Relaxed structures from a DFT study of a Si vacancy near the interface of pseudomorphic Si0.75Ge0.25 on Si(001)

They can include metastable forms and reference structures, such as a clean host or a free molecule. Learned potentials proposed many of the starting structures, and made any amorphous part.

A periodic cell (Ge30Si209, charge -1, net moment 1 μB), relaxed in r2SCAN:
239
Lattice="12.174 0 0 0 12.174 0 0 0 32.9198" pbc="T T T"
Si 7.914 0.599 0.691
Si 11.563 1.852 0.696
Si 3.038 3.031 0.716
Si 6.681 4.287 0.695
Ge 10.343 5.473 0.72
Si 1.828 6.681 0.714
Si 5.469 7.924 0.711
Ge 9.121 9.133 0.717
Ge 0.629 10.306 0.695
Si 4.269 11.564 0.72
Ge 0.013 0.023 2.09
Si 3.659 1.214 2.087
Ge 7.311 2.444 2.088
Si 10.967 3.63 2.112
Si 2.406 4.848 2.07
Si 6.105 6.108 2.064
Si 9.749 7.308 2.125
Si 1.227 8.476 2.113
Si 4.856 9.736 2.093
Si 8.472 10.977 2.09
Ge 4.248 5.494 3.448
Si 7.912 6.709 3.447
Si 1.861 0.608 3.473
Si 5.471 1.797 3.466
Si 9.163 3.026 3.487
Si 0.601 4.271 3.469
Si 11.578 7.894 3.485
Si 3.037 9.131 3.47
Si 6.672 10.35 3.467
Ge 10.306 11.566 3.498
Si 6.092 0.002 4.842
Si 7.298 8.516 4.802
Si 10.967 9.712 4.837
Si 2.46 10.969 4.827
Si 9.724 1.236 4.902
Ge 1.205 2.429 4.879
Ge 4.868 3.622 4.886
Ge 8.533 4.876 4.863
Si 0.002 6.075 4.865
Si 3.612 7.318 4.85
Si 7.895 0.625 6.232
Si 1.819 6.684 6.233
Ge 5.482 7.882 6.214
Ge 9.136 9.08 6.221
Ge 0.61 10.375 6.229
Si 4.26 11.611 6.192
Si 11.532 1.821 6.288
Si 3.026 3.045 6.291
Si 6.709 4.245 6.271
Si 10.381 5.463 6.266
Si 3.65 1.209 7.615
Si 7.313 2.424 7.621
Si 2.425 4.877 7.629
Si 6.082 6.047 7.631
Si 9.727 7.248 7.637
Si 1.197 8.508 7.583
Ge 4.886 9.793 7.597
Ge 8.537 10.967 7.645
Si 12.172 0.028 7.669
Si 10.951 3.648 7.655
Si 1.838 0.638 9.012
Si 5.484 1.816 8.957
Si 9.119 3.025 9.018
Si 0.609 4.268 9.015
Si 4.26 5.442 8.989
Si 7.906 6.641 8.99
Ge 11.561 7.915 9.024
Ge 2.996 9.177 8.977
Si 6.701 10.337 9.027
Si 10.375 11.571 9.059
Si 4.882 3.603 10.335
Ge 6.114 0.013 10.398
Si 9.739 1.22 10.402
Si 1.273 2.473 10.382
Si 8.477 4.84 10.379
Si 0.03 6.073 10.409
Ge 3.636 7.305 10.358
Ge 7.286 8.471 10.406
Si 10.944 9.747 10.446
Si 2.377 10.993 10.395
Si 6.645 4.254 11.749
Si 7.946 0.636 11.811
Ge 11.617 1.813 11.77
Si 3.091 3.091 11.764
Ge 10.318 5.505 11.758
Si 1.846 6.662 11.79
Si 5.441 7.815 11.811
Si 9.106 9.137 11.804
Si 0.611 10.326 11.796
Ge 4.22 11.574 11.799
Si 7.345 2.485 13.139
Si 2.889 5.023 13.131
Si 1.22 8.486 13.143
Si 3.654 1.276 13.162
Ge 11.113 3.716 13.207
Si 5.649 5.884 13.157
Si 9.55 7.279 13.168
Ge 4.837 9.667 13.199
Si 8.509 10.964 13.167
Si 0.03 12.137 13.177
Si 1.868 0.563 14.523
Si 9.164 3.115 14.528
Si 0.936 4.349 14.491
Si 7.633 6.616 14.498
Ge 11.483 7.9 14.503
Si 10.353 11.555 14.516
Ge 5.466 1.988 14.583
Si 3.027 8.953 14.612
Si 6.689 10.368 14.555
Si 6.065 0.036 15.904
Ge 9.732 1.238 15.897
Ge 1.301 2.446 15.904
Si 4.812 3.987 15.871
Si 8.471 4.896 15.899
Ge 0.068 6.064 15.922
Si 3.716 7.027 15.88
Si 7.246 8.499 15.892
Si 10.932 9.754 15.912
Si 2.452 10.884 15.883
Si 10.328 5.469 17.249
Si 9.1 9.11 17.245
Si 7.879 0.607 17.284
Si 11.588 1.855 17.277
Si 3.141 3.097 17.287
Si 6.666 4.268 17.283
Si 1.893 6.721 17.319
Si 5.426 7.892 17.262
Si 0.608 10.35 17.258
Si 4.252 11.558 17.262
Si 0.009 0.01 18.62
Si 3.669 1.228 18.625
Si 7.293 2.442 18.639
Si 10.943 3.661 18.636
Si 6.101 6.103 18.648
Si 9.747 7.303 18.619
Si 1.223 8.54 18.645
Si 4.863 9.734 18.628
Si 8.507 10.943 18.62
Si 2.434 4.871 18.666
Si 1.834 0.621 19.985
Si 5.481 1.821 20.007
Si 9.124 3.04 19.998
Si 0.598 4.268 20.004
Si 4.27 5.486 20.008
Si 7.925 6.704 20.001
Si 11.566 7.921 19.991
Si 3.044 9.148 20.006
Si 6.688 10.344 19.994
Si 10.345 11.564 19.974
Si 9.739 1.211 21.352
Si 1.211 2.436 21.356
Si 4.871 3.654 21.363
Si 8.525 4.871 21.359
Si 12.17 6.096 21.36
Si 3.653 7.314 21.363
Si 7.309 8.527 21.361
Si 10.953 9.746 21.352
Si 2.437 10.973 21.361
Si 6.092 12.171 21.364
Si 7.917 0.607 22.722
Si 11.563 1.821 22.718
Si 3.04 3.048 22.718
Si 6.699 4.262 22.722
Si 10.348 5.481 22.723
Si 1.825 6.703 22.72
Si 5.481 7.918 22.722
Si 9.132 9.14 22.723
Si 0.607 10.355 22.715
Si 4.263 11.572 22.724
Si 12.172 0.001 24.085
Si 3.651 1.224 24.083
Si 7.309 2.435 24.082
Si 10.957 3.652 24.081
Si 2.432 4.873 24.08
Si 6.088 6.089 24.082
Si 9.738 7.309 24.082
Si 1.214 8.528 24.08
Si 4.87 9.743 24.083
Si 8.523 10.96 24.09
Si 1.826 0.612 25.444
Si 5.479 1.829 25.442
Si 9.132 3.043 25.445
Si 0.608 4.263 25.443
Si 4.26 5.48 25.441
Si 7.914 6.697 25.444
Si 11.564 7.916 25.445
Si 3.042 9.135 25.441
Si 6.695 10.35 25.447
Si 10.349 11.568 25.451
Si 6.084 0.002 26.807
Si 9.74 1.221 26.813
Si 1.218 2.439 26.808
Si 4.87 3.654 26.803
Si 8.52 4.869 26.806
Si 12.172 6.088 26.806
Si 3.65 7.307 26.801
Si 7.305 8.523 26.806
Si 10.957 9.74 26.81
Si 2.435 10.96 26.805
Si 7.909 0.61 28.169
Si 11.568 1.831 28.173
Si 3.046 3.046 28.167
Si 6.692 4.259 28.168
Si 10.345 5.476 28.168
Si 1.827 6.698 28.165
Si 5.477 7.911 28.162
Si 9.13 9.133 28.17
Si 0.611 10.349 28.168
Si 4.258 11.568 28.171
Si 0.005 0.002 29.529
Si 3.652 1.222 29.534
Si 7.298 2.433 29.534
Si 10.956 3.654 29.538
Si 2.437 4.873 29.528
Si 6.078 6.085 29.528
Si 9.733 7.301 29.526
Si 1.221 8.524 29.529
Si 4.872 9.735 29.523
Si 8.52 10.96 29.533
Si 1.828 0.609 30.896
Si 5.473 1.828 30.904
Si 9.124 3.04 30.894
Si 0.616 4.264 30.893
Si 4.256 5.48 30.9
Si 7.902 6.696 30.885
Si 11.564 7.907 30.88
Si 3.054 9.124 30.891
Si 6.691 10.349 30.89
Si 10.351 11.573 30.887
Si 8.495 4.867 32.242
Si 0.018 6.095 32.249
Si 7.275 8.514 32.246
Si 10.953 9.734 32.224
Si 2.473 10.959 32.244
Si 9.742 1.218 32.262
Si 1.219 2.437 32.258
Si 4.857 3.654 32.268
Si 3.649 7.303 32.271
Si 6.085 12.171 32.261

A periodic cell (Ge30Si209, charge -1, net moment 1 μB), relaxed in r2SCAN:
239
Lattice="12.174 0 0 0 12.174 0 0 0 32.9198" pbc="T T T"
Si 7.915 0.597 0.692
Si 11.565 1.852 0.697
Si 3.04 3.03 0.717
Si 6.681 4.285 0.696
Ge 10.344 5.472 0.719
Si 1.83 6.682 0.715
Si 5.469 7.923 0.712
Ge 9.121 9.132 0.718
Ge 0.629 10.307 0.695
Si 4.27 11.563 0.719
Ge 0.014 0.023 2.093
Si 3.662 1.212 2.087
Ge 7.311 2.441 2.09
Si 10.97 3.63 2.112
Si 2.409 4.848 2.069
Si 6.105 6.106 2.063
Si 9.749 7.306 2.125
Si 1.23 8.477 2.114
Si 4.856 9.736 2.094
Si 8.473 10.976 2.092
Si 7.91 6.707 3.446
Si 1.866 0.605 3.474
Si 5.473 1.793 3.47
Si 9.165 3.026 3.485
Si 0.605 4.271 3.468
Ge 4.25 5.493 3.45
Si 11.58 7.891 3.482
Si 3.039 9.132 3.474
Si 6.672 10.349 3.467
Ge 10.308 11.564 3.501
Si 7.295 8.515 4.801
Si 10.973 9.707 4.835
Si 2.464 10.969 4.835
Si 6.092 12.172 4.85
Si 9.723 1.237 4.9
Ge 1.212 2.428 4.877
Ge 4.871 3.62 4.888
Ge 8.532 4.873 4.861
Si 0.007 6.075 4.864
Si 3.613 7.317 4.852
Si 7.894 0.631 6.235
Si 1.823 6.682 6.237
Ge 5.481 7.881 6.217
Ge 9.136 9.081 6.212
Ge 0.615 10.363 6.233
Si 4.262 11.608 6.209
Si 11.538 1.815 6.278
Si 3.031 3.043 6.294
Si 6.71 4.244 6.275
Si 10.383 5.461 6.256
Si 3.655 1.214 7.629
Si 7.306 2.426 7.632
Si 10.956 3.642 7.638
Si 2.429 4.873 7.631
Si 6.082 6.046 7.634
Si 9.729 7.249 7.621
Si 1.211 8.501 7.598
Ge 4.885 9.784 7.612
Ge 8.543 10.97 7.637
Si 12.17 0.019 7.66
Si 1.832 0.621 9.003
Si 5.476 1.838 8.99
Si 9.13 3.023 9.005
Si 0.606 4.259 9.001
Si 4.262 5.439 8.997
Si 7.914 6.647 8.975
Ge 11.557 7.91 9.015
Ge 3.011 9.145 9.015
Si 6.712 10.344 9.021
Si 10.378 11.569 9.057
Ge 6.112 0.012 10.4
Si 9.726 1.216 10.399
Si 1.252 2.452 10.36
Si 4.87 3.629 10.382
Si 8.489 4.841 10.352
Si 0.031 6.065 10.391
Ge 3.659 7.268 10.413
Ge 7.309 8.483 10.39
Si 10.962 9.747 10.441
Si 2.386 10.986 10.4
Si 6.677 4.302 11.744
Ge 10.32 5.504 11.739
Si 7.93 0.648 11.818
Ge 11.601 1.797 11.763
Si 3.03 3.08 11.757
Si 1.83 6.607 11.797
Si 5.509 7.806 11.816
Si 9.128 9.152 11.794
Si 0.631 10.308 11.804
Ge 4.225 11.568 11.811
Si 7.299 2.512 13.131
Si 1.269 8.452 13.137
Si 3.615 1.278 13.157
Ge 11.005 3.678 13.194
Si 2.682 4.916 13.185
Si 5.873 5.958 13.213
Si 9.653 7.315 13.155
Ge 4.879 9.652 13.194
Si 8.514 10.977 13.161
Si 0.026 12.119 13.172
Si 1.869 0.501 14.525
Si 9.097 3.111 14.531
Si 0.782 4.266 14.464
Si 7.783 6.695 14.476
Ge 11.549 7.905 14.505
Si 10.352 11.555 14.518
Ge 5.383 2.127 14.555
Si 3.108 8.818 14.585
Si 6.689 10.428 14.556
Si 6.031 0.129 15.889
Ge 9.714 1.242 15.893
Ge 1.264 2.4 15.897
Si 4.706 4.21 15.903
Si 8.483 4.933 15.895
Ge 0.054 6.029 15.916
Si 7.278 8.543 15.886
Si 10.948 9.751 15.908
Si 2.484 10.79 15.873
Si 3.801 6.846 15.954
Si 4.25 11.564 17.242
Si 7.859 0.628 17.277
Si 11.568 1.839 17.285
Si 3.085 3.13 17.277
Si 6.651 4.345 17.263
Si 10.327 5.47 17.265
Si 1.885 6.663 17.322
Si 5.48 7.882 17.272
Si 9.115 9.129 17.252
Si 0.622 10.335 17.252
Si 3.662 1.243 18.596
Si 7.264 2.475 18.607
Si 10.938 3.657 18.641
Si 9.746 7.31 18.625
Si 1.236 8.521 18.629
Si 4.866 9.738 18.61
Si 8.502 10.961 18.615
Si 0.008 12.172 18.616
Si 2.402 4.855 18.712
Si 6.126 6.125 18.694
Si 1.831 0.633 19.971
Si 5.47 1.832 19.989
Si 9.102 3.052 19.983
Si 0.57 4.259 20.038
Si 4.267 5.489 20.015
Si 7.947 6.716 20.034
Si 11.575 7.915 19.985
Si 3.049 9.146 19.992
Si 6.69 10.342 19.986
Si 10.342 11.567 19.971
Si 6.086 0.002 21.346
Si 9.727 1.218 21.339
Si 10.955 9.746 21.344
Si 2.439 10.978 21.343
Si 1.204 2.429 21.368
Si 4.867 3.655 21.364
Si 8.529 4.871 21.372
Si 12.161 6.1 21.375
Si 3.653 7.318 21.364
Si 7.312 8.539 21.373
Si 7.911 0.606 22.712
Si 11.55 1.821 22.718
Si 3.037 3.048 22.72
Si 6.696 4.261 22.724
Si 10.345 5.482 22.739
Si 1.824 6.707 22.723
Si 5.48 7.921 22.724
Si 9.138 9.144 22.727
Si 0.608 10.361 22.705
Si 4.261 11.575 22.713
Si 12.166 0.001 24.081
Si 3.65 1.223 24.081
Si 7.306 2.432 24.08
Si 10.958 3.651 24.087
Si 2.431 4.876 24.081
Si 6.086 6.09 24.083
Si 9.734 7.312 24.089
Si 1.213 8.535 24.077
Si 4.868 9.749 24.08
Si 8.524 10.965 24.088
Si 1.822 0.613 25.44
Si 5.478 1.827 25.441
Si 9.13 3.041 25.446
Si 0.61 4.263 25.446
Si 4.259 5.481 25.442
Si 7.91 6.698 25.448
Si 11.564 7.92 25.444
Si 3.041 9.139 25.44
Si 6.694 10.352 25.444
Si 10.347 11.569 25.452
Si 6.084 0.002 26.807
Si 9.74 1.221 26.815
Si 1.219 2.438 26.808
Si 4.87 3.653 26.802
Si 8.519 4.868 26.806
Si 12.172 6.091 26.806
Si 3.649 7.309 26.799
Si 7.302 8.524 26.807
Si 10.955 9.741 26.811
Si 2.433 10.963 26.804
Si 7.909 0.609 28.17
Si 11.569 1.831 28.174
Si 3.047 3.045 28.168
Si 6.692 4.258 28.169
Si 10.345 5.476 28.167
Si 1.827 6.7 28.165
Si 5.475 7.912 28.162
Si 9.128 9.132 28.171
Si 0.61 10.351 28.168
Si 4.258 11.568 28.169
Si 0.005 0.002 29.53
Si 3.653 1.221 29.534
Si 7.299 2.432 29.534
Si 10.957 3.655 29.539
Si 2.437 4.874 29.527
Si 6.078 6.085 29.527
Si 9.732 7.3 29.527
Si 1.221 8.525 29.529
Si 4.87 9.736 29.523
Si 8.52 10.959 29.534
Si 1.829 0.609 30.896
Si 5.475 1.826 30.904
Si 9.125 3.039 30.894
Si 0.617 4.265 30.893
Si 4.256 5.479 30.9
Si 7.902 6.695 30.886
Si 11.563 7.907 30.88
Si 3.053 9.125 30.891
Si 6.69 10.348 30.89
Si 10.352 11.572 30.889
Si 8.495 4.865 32.242
Si 0.019 6.096 32.25
Si 7.275 8.513 32.246
Si 10.953 9.734 32.225
Si 2.473 10.959 32.244
Si 9.743 1.218 32.263
Si 1.221 2.437 32.258
Si 4.858 3.653 32.268
Si 3.649 7.303 32.27
Si 6.087 12.169 32.262

A periodic cell (Ge30Si209), relaxed in r2SCAN:
239
Lattice="12.174 0 0 0 12.174 0 0 0 32.9198" pbc="T T T"
Si 7.914 0.599 0.689
Si 11.564 1.853 0.694
Si 3.039 3.031 0.714
Si 6.681 4.287 0.693
Ge 10.344 5.474 0.717
Si 1.829 6.682 0.712
Si 5.469 7.924 0.71
Ge 9.121 9.133 0.714
Ge 0.629 10.307 0.692
Si 4.269 11.564 0.718
Ge 0.014 0.024 2.086
Si 3.66 1.214 2.084
Ge 7.312 2.443 2.085
Si 10.969 3.632 2.108
Si 2.408 4.848 2.066
Si 6.105 6.108 2.061
Si 9.75 7.308 2.121
Si 1.228 8.478 2.109
Si 4.856 9.737 2.09
Si 8.472 10.977 2.086
Ge 4.249 5.495 3.444
Si 7.912 6.71 3.441
Si 1.863 0.608 3.468
Si 5.473 1.797 3.462
Si 9.165 3.027 3.48
Si 0.603 4.272 3.464
Si 11.578 7.894 3.479
Si 3.037 9.132 3.467
Si 6.672 10.351 3.462
Ge 10.307 11.567 3.491
Si 6.094 0.002 4.839
Si 3.612 7.319 4.845
Si 7.299 8.517 4.796
Si 10.969 9.713 4.827
Si 2.46 10.97 4.824
Si 9.726 1.237 4.892
Ge 1.208 2.429 4.872
Ge 4.87 3.622 4.88
Ge 8.533 4.876 4.854
Si 0.004 6.076 4.858
Si 7.899 0.628 6.224
Si 1.82 6.687 6.227
Ge 5.482 7.883 6.207
Ge 9.138 9.083 6.21
Ge 0.608 10.374 6.222
Si 4.261 11.612 6.189
Si 11.535 1.818 6.277
Si 3.029 3.044 6.284
Si 6.711 4.244 6.264
Si 10.382 5.463 6.253
Si 3.651 1.21 7.611
Si 7.313 2.424 7.615
Si 10.951 3.646 7.638
Si 2.426 4.876 7.619
Si 6.085 6.048 7.621
Si 9.733 7.25 7.62
Si 1.2 8.51 7.578
Ge 4.888 9.794 7.591
Ge 8.545 10.972 7.633
Si 12.168 0.025 7.661
Si 1.836 0.629 8.999
Si 5.484 1.817 8.955
Si 9.124 3.022 9.006
Si 0.606 4.265 8.995
Si 4.261 5.442 8.978
Si 7.913 6.645 8.97
Ge 11.561 7.918 9.014
Ge 2.999 9.179 8.974
Si 6.708 10.348 9.01
Si 10.376 11.572 9.059
Si 4.88 3.608 10.328
Ge 3.643 7.302 10.35
Ge 6.115 0.014 10.395
Si 9.731 1.221 10.402
Si 1.254 2.463 10.356
Si 8.489 4.846 10.354
Si 0.028 6.067 10.387
Ge 7.312 8.486 10.374
Si 10.955 9.746 10.444
Si 2.38 10.993 10.396
Si 3.072 3.064 11.731
Si 6.658 4.267 11.723
Ge 10.321 5.505 11.746
Si 7.934 0.648 11.817
Ge 11.614 1.802 11.765
Si 1.844 6.65 11.769
Si 5.466 7.851 11.767
Si 9.113 9.149 11.798
Si 0.625 10.314 11.801
Ge 4.224 11.576 11.801
Si 7.33 2.514 13.138
Si 2.809 4.965 13.094
Si 5.746 5.951 13.1
Si 1.237 8.457 13.141
Si 3.636 1.279 13.161
Ge 11.086 3.703 13.192
Si 9.578 7.292 13.153
Ge 4.854 9.665 13.194
Si 8.509 10.976 13.165
Si 0.03 12.124 13.175
Si 1.877 0.509 14.525
Si 9.149 3.123 14.53
Si 0.899 4.307 14.484
Si 7.67 6.657 14.489
Ge 11.5 7.891 14.505
Si 10.353 11.554 14.518
Ge 5.414 2.102 14.568
Si 3.081 8.838 14.592
Si 6.68 10.419 14.555
Si 6.038 0.11 15.904
Ge 9.723 1.242 15.894
Ge 1.286 2.405 15.902
Si 8.47 4.919 15.895
Ge 0.064 6.039 15.918
Si 7.256 8.536 15.89
Si 10.94 9.749 15.909
Si 2.478 10.804 15.884
Si 4.729 4.11 15.978
Si 3.788 6.895 15.978
Si 7.868 0.623 17.283
Si 11.576 1.844 17.283
Si 3.08 3.096 17.326
Si 6.67 4.321 17.3
Si 10.325 5.468 17.259
Si 1.882 6.668 17.341
Si 5.478 7.887 17.297
Si 9.109 9.118 17.25
Si 0.616 10.332 17.256
Si 4.25 11.557 17.256
Si 0.01 -0.001 18.617
Si 3.666 1.218 18.633
Si 7.274 2.453 18.635
Si 10.936 3.657 18.641
Si 9.749 7.307 18.625
Si 1.237 8.528 18.643
Si 4.863 9.74 18.633
Si 8.503 10.952 18.617
Si 2.404 4.855 18.725
Si 6.126 6.117 18.704
Si 1.825 0.621 19.99
Si 5.475 1.822 20.012
Si 9.111 3.046 19.997
Si 0.567 4.259 20.043
Si 4.268 5.485 20.028
Si 7.951 6.712 20.038
Si 11.574 7.913 19.992
Si 3.047 9.145 20.011
Si 6.694 10.341 19.997
Si 10.344 11.563 19.971
Si 9.732 1.211 21.348
Si 10.956 9.746 21.349
Si 1.203 2.427 21.374
Si 4.869 3.651 21.377
Si 8.531 4.868 21.379
Si 12.16 6.099 21.382
Si 3.653 7.315 21.375
Si 7.314 8.535 21.379
Si 2.436 10.973 21.363
Si 6.09 12.168 21.364
Si 7.916 0.604 22.723
Si 11.551 1.818 22.727
Si 3.035 3.045 22.727
Si 6.698 4.26 22.732
Si 10.346 5.481 22.745
Si 1.823 6.704 22.73
Si 5.483 7.919 22.731
Si 9.14 9.143 22.732
Si 0.605 10.356 22.717
Si 4.261 11.571 22.726
Si 3.65 1.221 24.088
Si 7.308 2.431 24.087
Si 10.957 3.648 24.093
Si 2.431 4.873 24.088
Si 6.087 6.089 24.09
Si 9.735 7.311 24.095
Si 1.212 8.531 24.086
Si 4.869 9.745 24.088
Si 8.526 10.962 24.096
Si 12.167 12.172 24.09
Si 1.823 0.612 25.447
Si 5.479 1.826 25.446
Si 4.259 5.479 25.446
Si 3.041 9.136 25.446
Si 6.695 10.35 25.45
Si 9.13 3.041 25.452
Si 0.609 4.261 25.452
Si 7.911 6.698 25.453
Si 11.563 7.917 25.451
Si 10.348 11.568 25.459
Si 6.084 0.001 26.811
Si 9.74 1.22 26.819
Si 1.219 2.437 26.813
Si 4.87 3.653 26.806
Si 8.519 4.868 26.811
Si 12.172 6.089 26.811
Si 3.649 7.307 26.804
Si 7.303 8.524 26.811
Si 10.955 9.74 26.816
Si 2.433 10.961 26.808
Si 7.909 0.609 28.173
Si 11.568 1.831 28.177
Si 3.047 3.045 28.17
Si 6.692 4.259 28.171
Si 10.345 5.475 28.171
Si 1.827 6.699 28.168
Si 5.475 7.911 28.165
Si 9.128 9.132 28.174
Si 0.611 10.35 28.171
Si 4.258 11.568 28.172
Si 0.005 0.002 29.532
Si 3.652 1.221 29.535
Si 7.298 2.433 29.535
Si 10.956 3.655 29.54
Si 2.437 4.873 29.529
Si 6.077 6.085 29.529
Si 9.732 7.3 29.528
Si 1.221 8.524 29.531
Si 4.87 9.736 29.524
Si 8.52 10.96 29.535
Si 1.829 0.609 30.897
Si 5.474 1.827 30.904
Si 9.124 3.04 30.895
Si 0.617 4.265 30.893
Si 4.256 5.48 30.9
Si 7.901 6.696 30.886
Si 11.563 7.907 30.88
Si 3.053 9.124 30.892
Si 6.69 10.349 30.891
Si 10.351 11.573 30.888
Si 8.495 4.867 32.241
Si 0.019 6.096 32.248
Si 7.274 8.514 32.245
Si 10.953 9.734 32.223
Si 2.473 10.959 32.243
Si 9.742 1.218 32.261
Si 1.221 2.438 32.257
Si 4.857 3.654 32.267
Si 3.649 7.303 32.269
Si 6.085 12.171 32.261

A periodic cell (Ge30Si209, charge +1, net moment 1 μB), relaxed in r2SCAN:
239
Lattice="12.174 0 0 0 12.174 0 0 0 32.9198" pbc="T T T"
Si 7.916 0.598 0.689
Si 11.565 1.853 0.693
Si 3.04 3.031 0.714
Si 6.682 4.286 0.693
Ge 10.345 5.474 0.717
Si 1.83 6.682 0.711
Si 5.47 7.924 0.709
Ge 9.122 9.133 0.714
Ge 0.63 10.307 0.691
Si 4.271 11.564 0.717
Ge 0.015 0.025 2.086
Si 3.661 1.214 2.083
Ge 7.312 2.443 2.085
Si 10.97 3.632 2.108
Si 2.409 4.849 2.065
Si 6.106 6.108 2.06
Si 9.752 7.309 2.122
Si 1.23 8.479 2.109
Si 4.858 9.738 2.09
Si 8.473 10.977 2.087
Ge 4.251 5.495 3.444
Si 7.914 6.709 3.442
Si 1.865 0.607 3.468
Si 5.474 1.796 3.464
Si 9.166 3.026 3.48
Si 0.605 4.272 3.463
Si 11.582 7.894 3.478
Si 3.04 9.133 3.468
Si 6.674 10.351 3.463
Ge 10.309 11.566 3.493
Si 6.093 0.001 4.842
Si 3.613 7.319 4.845
Si 7.298 8.517 4.796
Si 10.973 9.712 4.83
Si 2.464 10.971 4.827
Si 9.725 1.238 4.895
Ge 1.212 2.43 4.87
Ge 4.871 3.623 4.879
Ge 8.533 4.875 4.855
Si 0.007 6.077 4.858
Si 7.897 0.632 6.228
Si 1.823 6.685 6.229
Ge 5.483 7.882 6.207
Ge 9.139 9.082 6.209
Ge 0.615 10.371 6.227
Si 4.263 11.612 6.197
Si 11.539 1.818 6.274
Si 3.032 3.044 6.285
Si 6.712 4.245 6.265
Si 10.385 5.462 6.253
Si 3.655 1.215 7.619
Si 7.311 2.428 7.623
Si 10.956 3.645 7.636
Si 2.43 4.876 7.62
Si 6.084 6.048 7.622
Si 9.732 7.248 7.618
Si 1.206 8.506 7.585
Ge 4.886 9.788 7.598
Ge 8.546 10.971 7.63
Si 12.17 0.026 7.659
Si 1.84 0.624 9
Si 5.483 1.829 8.972
Si 9.132 3.022 9.004
Si 0.614 4.262 8.998
Si 4.264 5.442 8.983
Si 7.911 6.646 8.972
Ge 11.56 7.916 9.013
Ge 3.004 9.164 8.992
Si 6.708 10.352 9.009
Si 10.379 11.572 9.053
Si 8.496 4.847 10.35
Ge 6.116 0.016 10.396
Si 9.729 1.217 10.395
Si 1.248 2.457 10.357
Si 4.876 3.625 10.353
Si 0.026 6.064 10.383
Ge 3.651 7.284 10.376
Ge 7.32 8.493 10.375
Si 10.958 9.749 10.436
Si 2.381 10.989 10.398
Si 3.067 3.049 11.746
Si 6.676 4.261 11.736
Ge 10.324 5.507 11.745
Si 7.938 0.642 11.814
Ge 11.61 1.793 11.762
Si 1.834 6.656 11.785
Si 5.477 7.864 11.783
Si 9.121 9.156 11.795
Si 0.622 10.318 11.799
Ge 4.226 11.574 11.799
Si 7.323 2.497 13.141
Si 2.612 4.895 13.112
Si 5.943 6.014 13.114
Si 9.632 7.313 13.146
Si 1.243 8.473 13.144
Si 3.626 1.263 13.167
Ge 11.027 3.679 13.181
Ge 4.865 9.679 13.201
Si 8.515 10.978 13.165
Si 0.023 12.121 13.176
Si 1.865 0.505 14.527
Si 9.124 3.109 14.54
Si 0.792 4.268 14.512
Si 7.772 6.691 14.514
Ge 11.524 7.905 14.513
Si 10.352 11.554 14.523
Ge 5.412 2.075 14.562
Si 3.084 8.864 14.586
Si 6.692 10.422 14.557
Si 6.041 0.102 15.908
Ge 9.718 1.235 15.901
Ge 1.262 2.386 15.913
Si 4.726 4.094 15.926
Si 8.486 4.916 15.904
Ge 0.042 6.043 15.928
Si 3.782 6.922 15.941
Si 7.276 8.552 15.899
Si 10.942 9.755 15.915
Si 2.474 10.813 15.888
Si 7.866 0.622 17.288
Si 11.564 1.833 17.299
Si 3.074 3.103 17.301
Si 6.662 4.329 17.277
Si 10.323 5.467 17.279
Si 1.885 6.661 17.321
Si 5.484 7.885 17.278
Si 9.117 9.127 17.264
Si 0.616 10.334 17.26
Si 4.25 11.558 17.254
Si 3.666 1.226 18.62
Si 7.267 2.461 18.623
Si 10.938 3.654 18.65
Si 9.744 7.309 18.633
Si 1.238 8.523 18.634
Si 4.86 9.735 18.623
Si 8.504 10.956 18.627
Si 0.006 12.168 18.628
Si 2.409 4.856 18.712
Si 6.116 6.116 18.692
Si 1.827 0.626 19.984
Si 5.472 1.828 20.003
Si 9.105 3.05 19.994
Si 0.574 4.259 20.038
Si 4.267 5.485 20.023
Si 7.942 6.71 20.034
Si 11.576 7.91 19.989
Si 3.048 9.14 20.003
Si 6.69 10.338 19.993
Si 10.342 11.563 19.982
Si 9.727 1.215 21.348
Si 10.956 9.742 21.349
Si 1.205 2.429 21.372
Si 4.867 3.652 21.374
Si 8.525 4.869 21.377
Si 12.162 6.098 21.379
Si 3.651 7.314 21.372
Si 7.308 8.533 21.377
Si 2.437 10.973 21.354
Si 6.085 12.17 21.356
Si 7.911 0.603 22.719
Si 11.55 1.822 22.723
Si 3.036 3.046 22.727
Si 6.695 4.26 22.732
Si 10.345 5.481 22.741
Si 1.823 6.704 22.729
Si 5.479 7.918 22.731
Si 9.138 9.138 22.729
Si 0.607 10.357 22.713
Si 4.26 11.571 22.721
Si 12.165 0 24.086
Si 3.648 1.221 24.086
Si 7.305 2.43 24.085
Si 10.955 3.65 24.091
Si 2.43 4.874 24.087
Si 6.085 6.089 24.09
Si 9.733 7.309 24.093
Si 1.213 8.533 24.084
Si 4.868 9.746 24.087
Si 8.523 10.961 24.091
Si 1.821 0.612 25.445
Si 5.477 1.825 25.446
Si 9.129 3.04 25.449
Si 4.258 5.48 25.447
Si 11.563 7.918 25.449
Si 3.041 9.137 25.445
Si 6.695 10.35 25.448
Si 0.608 4.262 25.45
Si 7.91 6.697 25.452
Si 10.346 11.568 25.455
Si 6.084 0.001 26.81
Si 9.738 1.22 26.817
Si 1.217 2.438 26.811
Si 4.868 3.652 26.806
Si 8.517 4.867 26.809
Si 12.171 6.09 26.809
Si 3.648 7.308 26.803
Si 7.302 8.524 26.81
Si 10.954 9.741 26.814
Si 2.431 10.962 26.807
Si 7.908 0.609 28.172
Si 11.567 1.831 28.175
Si 3.046 3.045 28.17
Si 6.691 4.258 28.171
Si 10.344 5.475 28.169
Si 1.826 6.699 28.168
Si 5.475 7.912 28.165
Si 9.128 9.132 28.173
Si 0.61 10.35 28.17
Si 4.257 11.568 28.171
Si 0.004 0.003 29.531
Si 3.652 1.222 29.535
Si 7.298 2.433 29.535
Si 10.956 3.655 29.539
Si 2.436 4.874 29.528
Si 6.077 6.085 29.528
Si 9.732 7.301 29.527
Si 1.22 8.525 29.53
Si 4.87 9.736 29.524
Si 8.519 10.96 29.534
Si 1.829 0.609 30.896
Si 5.474 1.827 30.904
Si 9.125 3.04 30.894
Si 0.617 4.265 30.892
Si 4.256 5.479 30.899
Si 7.902 6.696 30.885
Si 11.563 7.907 30.879
Si 3.053 9.125 30.891
Si 6.69 10.349 30.89
Si 10.351 11.573 30.887
Si 8.495 4.867 32.241
Si 0.019 6.097 32.248
Si 7.274 8.515 32.244
Si 10.953 9.735 32.223
Si 2.473 10.96 32.242
Si 9.742 1.219 32.261
Si 1.221 2.438 32.257
Si 4.857 3.654 32.266
Si 3.65 7.304 32.268
Si 6.086 12.171 32.26
